Relaxed point defects in Ca2Ti2O5Cl2 (I4/mmm)

Each is one defect in a periodic cell, named by the atoms that it adds and removes. Nearby atoms may have rearranged, and its site needn't be the most stable one. Unless it was free, the lattice is the bulk crystal's, which may come from another functional.

One O vacancy (Ca18Cl18O44Ti18, charge +2), loosely relaxed in r2SCAN+rVV10:
98
Lattice="11.1678 0 0 0 11.1678 0 5.5839 5.5839 12.1107" pbc="T T T"
O 3.674 0.056 0.022
O 7.497 0.058 0.021
O 3.67 3.667 0.022
O 7.497 3.668 0.022
O 3.681 7.446 0.015
O 7.489 7.444 0.016
Ti 11.172 3.953 1.729
Ti 11.172 10.942 1.727
Ti 3.711 3.692 1.802
Ti 7.469 3.695 1.801
Ti 3.696 7.457 1.796
Ti 7.486 7.456 1.795
Ti 11.174 7.451 1.754
Ti 3.714 11.212 1.801
Ti 7.47 11.215 1.799
O 5.591 3.721 2.279
O 3.649 5.543 2.327
O 7.541 5.543 2.331
O 5.592 7.458 2.297
O 3.648 9.367 2.333
O 7.539 9.368 2.33
O 5.589 11.193 2.283
O 3.714 1.868 2.431
O 7.47 1.87 2.432
O 1.7 3.536 2.373
O 9.481 3.534 2.374
O 11.176 5.64 2.371
O 1.845 7.454 2.353
O 9.337 7.453 2.356
O 11.175 9.261 2.374
O 1.696 11.373 2.368
O 9.477 11.372 2.368
Ca 5.594 5.592 3.727
Ca 5.594 9.321 3.729
Ca 5.591 1.874 3.808
Ca 1.872 5.593 3.859
Ca 9.317 5.591 3.864
Ca 1.87 9.314 3.86
Ca 9.316 9.312 3.863
Ca 1.957 1.866 4.033
Ca 9.226 1.871 4.037
Cl 11.178 3.697 4.941
Cl 3.766 3.773 4.942
Cl 7.415 3.773 4.942
Cl 3.753 7.456 4.896
Cl 7.433 7.455 4.895
Cl 3.767 11.133 4.944
Cl 7.417 11.136 4.942
Cl 11.173 11.202 4.939
Cl 11.176 7.452 4.955
Cl 9.31 5.577 7.134
Cl 13.017 5.575 7.135
Cl 9.31 9.302 7.131
Cl 13.017 9.302 7.134
Cl 5.578 13.025 7.135
Cl 9.3 13.023 7.132
Cl 13.029 13.024 7.134
Cl 5.578 5.595 7.16
Cl 5.576 9.286 7.16
Ca 7.441 7.437 8.303
Ca 11.158 7.433 8.321
Ca 14.878 7.437 8.307
Ca 11.157 11.148 8.338
Ca 7.444 11.156 8.3
Ca 14.875 11.156 8.305
Ca 7.444 14.888 8.301
Ca 11.159 14.888 8.34
Ca 14.875 14.888 8.307
O 7.445 5.574 9.744
O 14.872 5.575 9.747
O 7.445 9.299 9.741
O 14.872 9.299 9.746
O 5.575 11.17 9.725
O 7.44 13.02 9.741
O 14.876 13.019 9.746
O 5.576 14.875 9.727
O 11.158 5.576 9.787
O 5.575 7.439 9.764
O 9.295 7.434 9.755
O 13.019 7.434 9.756
O 11.158 9.289 9.784
O 9.295 11.156 9.771
O 13.017 11.155 9.772
O 11.157 13.017 9.767
O 9.296 14.88 9.772
O 13.019 14.881 9.78
Ti 5.577 5.569 10.253
Ti 9.291 5.579 10.315
Ti 13.026 5.58 10.314
Ti 5.576 9.309 10.255
Ti 9.29 9.289 10.313
Ti 13.025 9.288 10.314
Ti 5.576 13.022 10.267
Ti 9.29 13.018 10.312
Ti 13.024 13.016 10.313
O 5.584 9.399 12.06
O 5.583 13.027 12.089
O 5.582 16.657 12.058

One Cl vacancy (Ca18Cl17O45Ti18, charge +1), loosely relaxed in r2SCAN+rVV10:
98
Lattice="11.1678 0 0 0 11.1678 0 5.5839 5.5839 12.1107" pbc="T T T"
O 11.169 3.685 0.01
O 11.17 7.486 0.009
O 3.677 11.168 0.012
O 7.485 11.168 0.01
O 11.163 11.172 0.024
Ti 3.741 3.741 1.785
Ti 7.449 3.743 1.784
Ti 11.179 3.736 1.806
Ti 3.744 7.449 1.784
Ti 7.453 7.45 1.783
Ti 11.181 7.462 1.804
Ti 3.727 11.18 1.807
Ti 7.456 11.18 1.806
Ti 11.176 11.183 1.821
O 3.734 1.874 2.339
O 7.458 1.875 2.338
O 1.875 3.736 2.339
O 5.596 3.735 2.336
O 9.317 3.736 2.338
O 3.738 5.596 2.336
O 7.456 5.596 2.336
O 11.181 5.595 2.335
O 1.875 7.456 2.337
O 5.596 7.46 2.337
O 9.316 7.456 2.337
O 3.735 9.319 2.338
O 7.457 9.319 2.338
O 5.594 11.182 2.331
O 11.18 1.854 2.447
O 11.178 9.335 2.447
O 1.848 11.179 2.454
O 9.341 11.177 2.454
Ca 1.926 1.927 3.78
Ca 5.594 1.878 3.786
Ca 9.264 1.926 3.778
Ca 1.878 5.596 3.785
Ca 5.596 5.596 3.787
Ca 9.314 5.595 3.785
Ca 1.926 9.262 3.777
Ca 5.594 9.315 3.786
Ca 9.262 9.262 3.779
Cl 3.741 3.745 4.95
Cl 7.442 3.742 4.949
Cl 11.175 3.728 4.937
Cl 3.74 7.443 4.949
Cl 7.441 7.444 4.949
Cl 11.176 7.457 4.934
Cl 3.727 11.175 4.936
Cl 7.452 11.175 4.935
Cl 9.359 9.359 7.084
Cl 12.958 9.365 7.081
Cl 9.366 12.96 7.081
Cl 12.955 12.955 7.079
Cl 5.575 5.576 7.167
Cl 9.303 5.576 7.155
Cl 13.019 5.577 7.154
Cl 5.576 9.302 7.154
Cl 5.575 13.021 7.154
Ca 7.432 7.433 8.311
Ca 11.156 7.431 8.315
Ca 14.879 7.435 8.311
Ca 7.429 11.158 8.314
Ca 14.882 11.158 8.314
Ca 7.433 14.881 8.311
Ca 11.158 14.884 8.315
Ca 14.879 14.881 8.312
Ca 11.153 11.154 8.388
O 9.291 7.432 9.747
O 13.018 7.433 9.745
O 7.431 9.292 9.746
O 14.877 9.292 9.744
O 7.432 13.019 9.745
O 14.878 13.02 9.748
O 9.291 14.878 9.745
O 13.019 14.879 9.749
O 7.43 5.571 9.767
O 11.155 5.571 9.783
O 14.88 5.573 9.769
O 5.57 7.431 9.766
O 11.154 9.286 9.764
O 5.569 11.156 9.781
O 9.284 11.156 9.763
O 13.022 11.156 9.762
O 11.155 13.024 9.762
O 5.571 14.882 9.769
Ti 5.571 5.574 10.321
Ti 9.288 5.571 10.313
Ti 13.021 5.572 10.313
Ti 5.57 9.291 10.312
Ti 9.289 9.29 10.306
Ti 13.02 9.29 10.305
Ti 5.572 13.022 10.311
Ti 9.29 13.021 10.305
Ti 13.021 13.021 10.305
O 9.303 9.305 12.104
O 13.03 9.306 12.102
O 9.308 13.029 12.103
O 13.032 13.031 12.103

One Ca vacancy (Ca17Cl18O45Ti18, charge -2), loosely relaxed in r2SCAN+rVV10:
98
Lattice="11.1678 0 0 0 11.1678 0 5.5839 5.5839 12.1107" pbc="T T T"
O 3.727 0.001 0.001
O 7.439 0.001 0
O 11.166 0 0.001
O 0.002 3.728 0
O 3.687 3.687 0.014
O 7.482 3.688 0.013
O 11.166 7.44 0.001
O 3.685 7.483 0.014
O 7.479 7.484 0.012
Ti 3.729 3.73 1.79
Ti 7.463 3.728 1.79
Ti 11.18 3.733 1.79
Ti 3.726 7.464 1.79
Ti 7.46 7.462 1.788
Ti 11.178 7.459 1.79
Ti 3.732 11.181 1.79
Ti 7.457 11.18 1.79
Ti 11.179 11.18 1.796
O 11.18 1.874 2.34
O 5.595 3.732 2.332
O 3.731 5.596 2.332
O 7.461 5.594 2.331
O 11.18 5.596 2.343
O 5.593 7.462 2.332
O 11.18 9.318 2.34
O 1.873 11.181 2.341
O 5.595 11.181 2.343
O 9.317 11.18 2.339
O 3.732 1.869 2.355
O 7.46 1.867 2.355
O 1.868 3.733 2.355
O 9.324 3.732 2.355
O 1.866 7.461 2.355
O 9.322 7.459 2.351
O 3.731 9.325 2.355
O 7.458 9.323 2.352
Ca 1.87 1.871 3.798
Ca 5.595 1.874 3.779
Ca 9.319 1.87 3.797
Ca 1.873 5.596 3.779
Ca 5.595 5.597 3.758
Ca 9.316 5.596 3.778
Ca 1.87 9.319 3.797
Ca 5.594 9.316 3.778
Ca 9.318 9.318 3.794
Cl 3.739 3.741 4.923
Cl 7.443 3.74 4.922
Cl 11.174 3.732 4.938
Cl 3.737 7.444 4.922
Cl 7.443 7.445 4.921
Cl 11.173 7.454 4.938
Cl 3.73 11.176 4.939
Cl 7.451 11.175 4.938
Cl 11.177 11.176 4.891
Cl 5.576 5.573 7.14
Cl 9.312 5.578 7.145
Cl 13.006 5.58 7.144
Cl 5.573 9.316 7.144
Cl 5.575 13.008 7.144
Cl 9.292 9.291 7.205
Cl 13.031 9.286 7.198
Cl 9.287 13.03 7.201
Cl 13.03 13.03 7.197
Ca 7.442 7.446 8.314
Ca 14.869 7.444 8.315
Ca 11.155 7.501 8.332
Ca 7.498 11.158 8.331
Ca 14.814 11.157 8.331
Ca 11.154 14.817 8.33
Ca 7.443 14.869 8.316
Ca 14.867 14.87 8.315
O 11.155 5.574 9.743
O 14.886 5.571 9.75
O 9.277 7.418 9.748
O 13.031 7.417 9.748
O 7.415 9.28 9.748
O 14.897 9.279 9.748
O 5.571 11.156 9.743
O 7.416 13.033 9.749
O 14.897 13.032 9.747
O 5.569 14.887 9.75
O 9.278 14.9 9.748
O 13.029 14.899 9.746
O 7.422 5.573 9.75
O 5.57 7.424 9.751
O 11.158 9.235 9.92
O 9.233 11.16 9.921
O 13.078 11.159 9.921
O 11.157 13.082 9.919
Ti 5.571 5.572 10.297
Ti 9.297 5.574 10.292
Ti 13.012 5.575 10.291
Ti 5.576 9.298 10.291
Ti 9.33 9.327 10.299
Ti 12.993 9.328 10.298
Ti 5.573 13.014 10.292
Ti 9.326 12.99 10.301
Ti 12.988 12.992 10.3

One Ca vacancy (Ca17Cl18O45Ti18, charge -1, atomic moments summing to 0.9 μB), loosely relaxed in r2SCAN+rVV10:
98
Lattice="11.1678 0 0 0 11.1678 0 5.5839 5.5839 12.1107" pbc="T T T"
O 11.167 0 0.002
O 3.688 3.689 0.011
O 7.481 3.688 0.01
O 3.685 7.482 0.011
O 7.478 7.482 0.01
Ti 3.729 3.73 1.796
Ti 7.463 3.728 1.796
Ti 11.18 3.735 1.794
Ti 3.727 7.464 1.796
Ti 7.46 7.462 1.795
Ti 11.179 7.458 1.794
Ti 3.734 11.181 1.794
Ti 7.457 11.18 1.794
Ti 11.179 11.181 1.807
O 11.18 1.878 2.331
O 5.596 3.731 2.335
O 3.73 5.597 2.336
O 7.462 5.595 2.335
O 11.18 5.596 2.342
O 5.594 7.463 2.335
O 11.18 9.316 2.331
O 1.876 11.181 2.331
O 5.595 11.181 2.342
O 9.315 11.18 2.331
O 3.731 1.87 2.356
O 7.462 1.869 2.356
O 1.869 3.731 2.356
O 9.323 3.73 2.357
O 1.868 7.463 2.357
O 9.322 7.462 2.354
O 3.73 9.324 2.357
O 7.461 9.323 2.354
Ca 1.862 1.861 3.798
Ca 5.595 1.869 3.782
Ca 9.328 1.86 3.799
Ca 1.868 5.596 3.782
Ca 5.595 5.596 3.762
Ca 9.321 5.596 3.781
Ca 1.859 9.33 3.799
Ca 5.595 9.322 3.781
Ca 9.328 9.329 3.797
Cl 3.735 3.738 4.93
Cl 7.447 3.737 4.929
Cl 11.174 3.732 4.945
Cl 3.735 7.449 4.929
Cl 7.444 7.448 4.928
Cl 11.174 7.452 4.945
Cl 3.73 11.175 4.945
Cl 7.45 11.175 4.945
Cl 11.177 11.179 4.896
Cl 5.576 5.579 7.157
Cl 9.305 5.577 7.155
Cl 13.015 5.576 7.154
Cl 5.576 9.305 7.155
Cl 9.291 9.293 7.208
Cl 13.028 9.291 7.201
Cl 5.576 13.016 7.154
Cl 9.291 13.028 7.203
Cl 13.027 13.03 7.199
Ca 7.448 7.449 8.289
Ca 14.865 7.449 8.29
Ca 11.156 7.502 8.283
Ca 7.5 11.158 8.283
Ca 14.811 11.158 8.282
Ca 11.156 14.814 8.282
Ca 7.447 14.868 8.29
Ca 14.867 14.869 8.288
O 11.154 5.573 9.742
O 5.57 11.156 9.742
O 7.428 5.572 9.757
O 14.88 5.573 9.756
O 5.57 7.43 9.756
O 9.289 7.423 9.759
O 13.019 7.424 9.757
O 7.421 9.291 9.759
O 14.888 9.292 9.755
O 7.423 13.021 9.756
O 14.89 13.021 9.757
O 5.571 14.882 9.756
O 9.29 14.891 9.756
O 13.019 14.892 9.757
O 11.157 9.249 9.906
O 9.247 11.158 9.907
O 13.063 11.159 9.907
O 11.157 13.065 9.907
Ti 5.571 5.572 10.309
Ti 9.3 5.571 10.3
Ti 13.009 5.575 10.3
Ti 5.572 9.302 10.3
Ti 9.319 9.318 10.31
Ti 12.999 9.318 10.311
Ti 5.573 13.01 10.3
Ti 9.316 12.998 10.312
Ti 12.996 12.998 10.311
O 9.316 5.582 12.107
O 13.017 5.586 12.107
O 5.583 9.318 12.107
O 5.584 13.018 12.107

One Ti vacancy (Ca18Cl18O45Ti17, charge -4), loosely relaxed in r2SCAN+rVV10:
98
Lattice="11.1678 0 0 0 11.1678 0 5.5839 5.5839 12.1107" pbc="T T T"
Ti 11.178 3.744 1.805
Ti 3.752 3.753 1.796
Ti 7.433 3.755 1.798
Ti 3.753 7.436 1.798
Ti 7.434 7.436 1.8
Ti 11.18 7.435 1.808
Ti 3.744 11.18 1.803
Ti 7.435 11.182 1.811
O 3.804 1.931 2.303
O 7.38 1.935 2.307
O 1.93 3.805 2.302
O 9.257 3.805 2.303
O 1.932 7.381 2.306
O 9.259 7.384 2.305
O 3.805 9.259 2.302
O 7.382 9.26 2.304
O 11.175 2.113 2.441
O 5.592 3.781 2.402
O 3.78 5.594 2.402
O 7.41 5.596 2.404
O 5.594 7.411 2.403
O 11.178 9.068 2.443
O 2.113 11.177 2.441
O 9.068 11.18 2.442
O 11.179 5.59 2.494
O 5.589 11.181 2.494
Ca 1.833 1.838 3.648
Ca 9.351 1.835 3.649
Ca 1.837 9.351 3.647
Ca 9.349 9.355 3.647
Ca 5.591 1.881 3.801
Ca 1.88 5.591 3.801
Ca 5.594 5.595 3.836
Ca 9.31 5.591 3.799
Ca 5.592 9.311 3.8
Cl 3.709 3.71 4.976
Cl 7.47 3.712 4.975
Cl 3.711 7.471 4.974
Cl 7.47 7.471 4.974
Cl 11.174 11.169 4.999
Cl 11.168 3.738 5.055
Cl 11.167 7.441 5.053
Cl 3.733 11.172 5.052
Cl 7.434 11.171 5.056
Cl 5.578 5.58 7.133
Cl 9.27 5.58 7.162
Cl 13.055 5.581 7.165
Cl 5.577 9.27 7.164
Cl 9.286 9.284 7.185
Cl 13.036 9.288 7.184
Cl 9.288 13.036 7.184
Cl 13.037 13.035 7.183
Cl 5.578 13.054 7.163
Ca 11.159 7.435 8.297
Ca 7.435 11.159 8.296
Ca 11.158 11.159 8.263
Ca 14.884 11.16 8.297
Ca 11.16 14.885 8.297
Ca 7.428 7.429 8.354
Ca 14.885 7.43 8.356
Ca 7.429 14.886 8.354
Ca 14.887 14.887 8.356
O 7.481 5.573 9.73
O 11.157 5.575 9.69
O 14.831 5.574 9.735
O 5.572 7.481 9.732
O 11.158 9.313 9.718
O 5.575 11.157 9.689
O 9.312 11.159 9.718
O 13.003 11.159 9.716
O 11.158 13.004 9.716
O 5.574 14.831 9.732
O 9.314 7.455 9.759
O 12.998 7.455 9.76
O 7.454 9.315 9.759
O 14.861 9.317 9.761
O 7.455 12.999 9.759
O 14.861 12.999 9.761
O 9.316 14.862 9.76
O 12.999 14.862 9.761
Ti 9.294 5.574 10.3
Ti 13.019 5.574 10.304
Ti 5.574 9.294 10.301
Ti 9.307 9.307 10.293
Ti 13.01 9.308 10.295
Ti 5.575 13.019 10.302
Ti 9.308 13.01 10.295
Ti 13.009 13.01 10.296
Ti 5.573 5.572 10.403
O 5.579 5.572 12.038
O 9.357 5.583 12.067
O 12.975 5.585 12.073
O 5.583 9.357 12.069
O 9.365 9.366 12.083
O 12.97 9.367 12.085
O 5.584 12.976 12.071
O 9.366 12.972 12.085
O 12.97 12.971 12.087

One Ti vacancy (Ca18Cl18O45Ti17, charge -3, atomic moments summing to 0.9 μB), loosely relaxed in r2SCAN+rVV10:
98
Lattice="11.1678 0 0 0 11.1678 0 5.5839 5.5839 12.1107" pbc="T T T"
Ti 3.747 3.748 1.781
Ti 7.438 3.752 1.78
Ti 11.177 3.753 1.793
Ti 3.751 7.439 1.78
Ti 7.442 7.443 1.782
Ti 11.182 7.423 1.798
Ti 3.752 11.178 1.794
Ti 7.422 11.183 1.798
O 3.812 1.933 2.305
O 7.371 1.937 2.305
O 1.932 3.812 2.306
O 9.255 3.815 2.302
O 1.936 7.372 2.304
O 9.259 7.374 2.305
O 3.814 9.256 2.301
O 7.374 9.26 2.306
O 11.174 2.122 2.443
O 5.594 3.788 2.395
O 3.787 5.594 2.395
O 7.404 5.596 2.395
O 5.595 7.404 2.395
O 11.182 9.058 2.442
O 2.121 11.175 2.442
O 9.057 11.182 2.443
O 11.18 5.588 2.501
O 5.588 11.181 2.501
Ca 1.83 1.829 3.674
Ca 9.351 1.836 3.681
Ca 1.835 9.352 3.681
Ca 9.357 9.356 3.67
Ca 9.318 5.595 3.85
Ca 5.593 9.318 3.849
Ca 5.588 1.873 3.853
Ca 1.873 5.59 3.852
Ca 5.595 5.596 3.897
Cl 3.704 3.707 4.964
Cl 7.473 3.709 4.963
Cl 11.17 3.726 5.049
Cl 11.172 7.45 5.049
Cl 3.707 7.475 4.962
Cl 7.473 7.477 4.963
Cl 3.725 11.169 5.049
Cl 7.449 11.171 5.049
Cl 11.169 11.172 4.988
Cl 5.579 5.58 7.121
Cl 13.055 5.581 7.15
Cl 5.58 13.055 7.15
Cl 9.27 5.58 7.15
Cl 5.579 9.27 7.15
Cl 9.287 9.288 7.175
Cl 13.034 9.288 7.174
Cl 9.289 13.033 7.173
Cl 13.033 13.034 7.173
Ca 11.158 7.433 8.296
Ca 7.431 11.159 8.295
Ca 11.158 11.158 8.263
Ca 14.886 11.16 8.295
Ca 11.16 14.888 8.295
Ca 7.425 7.426 8.356
Ca 14.889 7.427 8.357
Ca 7.426 14.89 8.356
Ca 14.889 14.89 8.356
O 7.482 5.573 9.734
O 11.156 5.575 9.687
O 14.83 5.574 9.737
O 5.572 7.482 9.735
O 11.158 9.312 9.716
O 5.574 11.157 9.686
O 9.311 11.159 9.715
O 13.003 11.159 9.713
O 11.158 13.004 9.713
O 5.573 14.83 9.735
O 9.315 7.455 9.757
O 12.998 7.455 9.757
O 7.454 9.316 9.757
O 14.862 9.317 9.758
O 7.455 12.999 9.756
O 14.861 12.999 9.758
O 9.317 14.862 9.758
O 12.998 14.862 9.758
Ti 9.294 5.574 10.297
Ti 13.019 5.575 10.299
Ti 5.574 9.295 10.297
Ti 9.306 9.307 10.285
Ti 13.01 9.308 10.286
Ti 5.575 13.019 10.299
Ti 9.307 13.011 10.286
Ti 13.01 13.011 10.287
Ti 5.573 5.572 10.408
O 5.576 5.573 12.043
O 9.364 5.584 12.071
O 12.966 5.585 12.075
O 5.583 9.365 12.071
O 9.361 9.362 12.084
O 12.973 9.366 12.084
O 5.584 12.967 12.074
O 9.365 12.974 12.084
O 12.974 12.976 12.086

One interstitial O atom (Ca18Cl18O46Ti18, charge -2), loosely relaxed in r2SCAN+rVV10:
100
Lattice="11.1678 0 0 0 11.1678 0 5.5839 5.5839 12.1107" pbc="T T T"
O 7.338 0.034 0.004
O 3.726 3.726 0
O 7.42 3.718 0.003
O 11.104 3.769 0.001
O 0.028 7.343 0.005
O 3.717 7.415 0.004
O 7.407 7.405 0.004
O 10.25 10.369 0.002
O 3.786 11.094 0.003
Ti 11.146 11.138 1.445
Ti 3.712 3.709 1.803
Ti 7.431 3.725 1.807
Ti 11.147 3.687 1.796
Ti 3.723 7.428 1.808
Ti 7.441 7.442 1.806
Ti 11.172 7.439 1.797
Ti 3.696 11.144 1.798
Ti 7.446 11.175 1.797
O 3.726 1.855 2.329
O 7.419 1.877 2.349
O 11.128 1.865 2.303
O 1.853 3.716 2.333
O 9.302 7.438 2.333
O 3.742 9.274 2.35
O 7.435 9.296 2.331
O 11.2 9.285 2.303
O 1.89 11.125 2.336
O 9.268 11.195 2.337
O 5.572 3.727 2.36
O 9.282 3.735 2.351
O 3.723 5.568 2.363
O 7.432 5.582 2.365
O 11.163 5.577 2.389
O 1.874 7.421 2.35
O 5.583 7.425 2.362
O 5.581 11.16 2.397
Ca 1.816 1.803 3.702
Ca 9.318 1.832 3.746
Ca 1.838 9.321 3.747
Ca 9.342 9.343 3.703
Ca 5.57 1.848 3.785
Ca 1.851 5.567 3.784
Ca 5.575 5.574 3.812
Ca 9.304 5.583 3.785
Ca 5.586 9.302 3.786
Cl 3.685 3.684 4.921
Cl 7.442 3.698 4.941
Cl 11.162 3.691 4.946
Cl 3.7 7.445 4.941
Cl 7.456 7.456 4.926
Cl 11.158 7.455 4.948
Cl 3.706 11.154 4.966
Cl 7.446 11.153 4.966
Cl 11.151 11.15 4.998
Cl 5.556 5.553 7.119
Cl 9.274 5.557 7.149
Cl 13.012 5.555 7.151
Cl 5.558 9.261 7.167
Cl 9.259 9.256 7.185
Cl 13.014 9.265 7.174
Cl 5.558 13.018 7.17
Cl 9.271 13.009 7.174
Cl 13.024 13.023 7.193
Ca 11.132 7.412 8.332
Ca 7.413 11.128 8.333
Ca 11.141 11.136 8.307
Ca 14.868 11.144 8.333
Ca 11.146 14.864 8.333
Ca 7.372 7.367 8.412
Ca 14.879 7.392 8.37
Ca 7.399 14.879 8.368
Ca 14.902 14.904 8.418
O 11.139 5.554 9.716
O 5.556 11.137 9.726
O 7.456 5.516 9.775
O 14.821 5.586 9.779
O 5.516 7.429 9.813
O 9.283 7.42 9.781
O 12.977 7.437 9.768
O 7.418 9.275 9.78
O 11.137 9.288 9.754
O 14.845 9.291 9.766
O 9.284 11.133 9.75
O 12.995 11.142 9.752
O 7.435 12.978 9.767
O 11.145 12.984 9.754
O 14.862 12.993 9.784
O 5.591 14.839 9.812
O 9.299 14.837 9.768
O 12.99 14.854 9.786
Ti 9.269 5.544 10.319
Ti 13.013 5.567 10.32
Ti 5.548 9.263 10.317
Ti 9.279 9.275 10.308
Ti 12.997 9.286 10.309
Ti 5.569 13.011 10.322
Ti 9.288 12.994 10.31
Ti 13.007 13.004 10.313
Ti 5.563 5.555 10.668
O 6.458 6.324 12.104

One interstitial O atom (Ca18Cl18O46Ti18, charge -1, atomic moments summing to 0.9 μB), loosely relaxed in r2SCAN+rVV10:
100
Lattice="11.1678 0 0 0 11.1678 0 5.5839 5.5839 12.1107" pbc="T T T"
O 7.424 0.012 0.003
O 0.619 0.768 0.001
O 3.713 3.709 0.002
O 7.432 3.696 0.003
O 11.113 3.728 0.003
O 0.002 7.369 0.003
O 3.713 7.417 0.003
O 7.416 7.414 0.004
O 10.434 10.39 0.003
O 3.751 11.122 0.001
Ti 11.154 11.144 1.632
Ti 3.705 3.697 1.802
Ti 7.431 3.705 1.805
Ti 11.144 3.684 1.801
Ti 3.711 7.422 1.805
Ti 7.435 7.431 1.804
Ti 11.158 7.428 1.801
Ti 3.708 11.14 1.799
Ti 7.458 11.159 1.801
O 3.711 1.841 2.339
O 1.85 3.71 2.336
O 1.859 7.423 2.345
O 9.296 7.432 2.343
O 3.72 9.283 2.349
O 7.439 9.295 2.34
O 1.85 11.134 2.336
O 7.429 1.853 2.355
O 11.137 1.859 2.366
O 5.57 3.71 2.353
O 9.285 3.72 2.355
O 3.718 5.566 2.353
O 7.429 5.572 2.352
O 11.158 5.567 2.373
O 5.575 7.431 2.355
O 11.175 9.283 2.35
O 5.577 11.153 2.363
O 9.296 11.176 2.36
Ca 1.827 1.821 3.752
Ca 5.566 1.841 3.782
Ca 9.308 1.838 3.792
Ca 1.847 5.567 3.782
Ca 5.571 5.568 3.8
Ca 9.297 5.575 3.787
Ca 1.839 9.301 3.771
Ca 5.575 9.296 3.783
Ca 9.32 9.311 3.761
Cl 3.692 3.694 4.931
Cl 7.435 3.701 4.947
Cl 3.702 7.434 4.945
Cl 7.442 7.442 4.935
Cl 3.695 11.155 4.949
Cl 11.162 3.71 4.963
Cl 11.155 7.435 4.957
Cl 7.431 11.148 4.959
Cl 11.162 11.145 5.006
Cl 5.57 5.554 7.108
Cl 9.278 5.56 7.165
Cl 13.005 5.555 7.159
Cl 5.567 9.289 7.152
Cl 9.273 9.273 7.181
Cl 13.01 9.28 7.168
Cl 5.561 13.009 7.157
Cl 9.281 13.009 7.172
Cl 13.018 13.019 7.183
Ca 11.14 7.417 8.333
Ca 14.879 7.411 8.327
Ca 7.42 11.143 8.333
Ca 11.145 11.144 8.316
Ca 14.869 11.149 8.331
Ca 7.412 14.874 8.342
Ca 11.146 14.868 8.333
Ca 7.402 7.398 8.36
Ca 14.89 14.885 8.357
O 11.144 5.557 9.749
O 5.54 7.435 9.749
O 5.56 11.144 9.742
O 7.423 5.539 9.776
O 14.863 5.579 9.758
O 9.28 7.418 9.774
O 12.997 7.426 9.765
O 7.423 9.283 9.778
O 11.144 9.283 9.761
O 14.857 9.291 9.763
O 9.288 11.142 9.761
O 12.999 11.145 9.764
O 7.43 12.995 9.769
O 11.148 13.003 9.761
O 14.867 13.003 9.774
O 5.578 14.856 9.761
O 9.289 14.859 9.767
O 13.007 14.867 9.777
Ti 9.284 5.555 10.315
Ti 13.029 5.563 10.316
Ti 5.552 9.265 10.316
Ti 9.282 9.279 10.313
Ti 13.007 9.28 10.313
Ti 5.563 13.008 10.316
Ti 9.285 13.002 10.312
Ti 13.009 13.005 10.315
Ti 5.565 5.557 10.479

One interstitial Cl atom (Ca18Cl19O45Ti18, charge +1), loosely relaxed in r2SCAN+rVV10:
100
Lattice="11.1678 0 0 0 11.1678 0 5.5839 5.5839 12.1107" pbc="T T T"
Ti 3.709 3.738 1.769
Ti 7.4 3.724 1.772
Ti 11.123 3.728 1.778
Ti 3.695 7.431 1.77
Ti 7.376 7.405 1.754
Ti 11.129 7.423 1.773
Ti 3.699 11.154 1.774
Ti 7.39 11.16 1.775
Ti 11.124 11.157 1.78
O 11.113 1.849 2.338
O 3.706 1.858 2.279
O 7.391 1.857 2.31
O 1.826 3.738 2.279
O 5.547 3.722 2.335
O 9.256 3.723 2.317
O 3.691 5.58 2.33
O 7.388 5.567 2.338
O 11.126 5.571 2.329
O 1.824 7.424 2.304
O 5.535 7.42 2.337
O 9.242 7.394 2.273
O 3.69 9.291 2.314
O 7.365 9.275 2.275
O 11.108 9.28 2.304
O 1.814 11.145 2.335
O 9.243 11.141 2.31
O 5.536 11.158 2.332
Ca 1.873 1.903 3.594
Ca 9.219 1.881 3.714
Ca 1.85 9.248 3.711
Ca 9.153 9.179 3.661
Ca 5.546 1.856 3.765
Ca 1.828 5.58 3.761
Ca 5.539 5.572 3.79
Ca 9.261 5.57 3.768
Ca 5.539 9.29 3.768
Cl 10.872 10.903 4.661
Cl 3.67 3.698 4.912
Cl 7.409 3.709 4.931
Cl 11.145 3.737 4.91
Cl 3.684 7.438 4.931
Cl 7.402 7.431 4.936
Cl 11.125 7.439 4.901
Cl 3.707 11.169 4.907
Cl 7.414 11.151 4.903
Cl 12.074 12.085 6.04
Cl 5.577 5.592 7.132
Cl 9.294 5.585 7.134
Cl 5.568 9.313 7.135
Cl 13.027 5.584 7.168
Cl 9.313 9.331 7.157
Cl 12.997 9.295 7.159
Cl 5.566 13.047 7.169
Cl 9.273 13.018 7.159
Cl 13.277 13.287 7.406
Ca 11.152 7.443 8.304
Ca 7.439 7.456 8.279
Ca 14.883 7.456 8.299
Ca 7.424 11.169 8.305
Ca 7.438 14.902 8.301
Ca 14.927 11.144 8.355
Ca 11.128 14.947 8.354
Ca 14.99 15.012 8.413
Ca 11.105 11.123 8.471
O 7.439 5.605 9.731
O 9.288 7.448 9.737
O 5.588 7.46 9.728
O 13.018 7.455 9.741
O 7.429 9.304 9.738
O 13.028 11.176 9.732
O 7.436 13.036 9.742
O 11.158 13.048 9.727
O 11.151 5.602 9.764
O 14.898 5.632 9.796
O 11.15 9.288 9.787
O 14.885 9.302 9.753
O 5.583 11.168 9.764
O 9.271 11.169 9.787
O 14.894 13.052 9.763
O 5.612 14.92 9.797
O 9.286 14.904 9.753
O 13.032 14.916 9.766
Ti 5.598 5.624 10.312
Ti 9.281 5.596 10.298
Ti 13.011 5.605 10.303
Ti 5.572 9.302 10.301
Ti 9.268 9.289 10.304
Ti 13.018 9.297 10.297
Ti 5.58 13.033 10.299
Ti 9.276 13.041 10.295
Ti 13.015 13.039 10.288
O 5.593 5.627 12.106
O 9.268 5.579 12.093
O 12.989 5.599 12.095
O 9.283 9.306 12.092
O 13.007 9.319 12.089
O 16.719 9.288 12.096
O 9.299 13.032 12.087
O 12.96 12.986 12.072
O 16.739 13.011 12.092
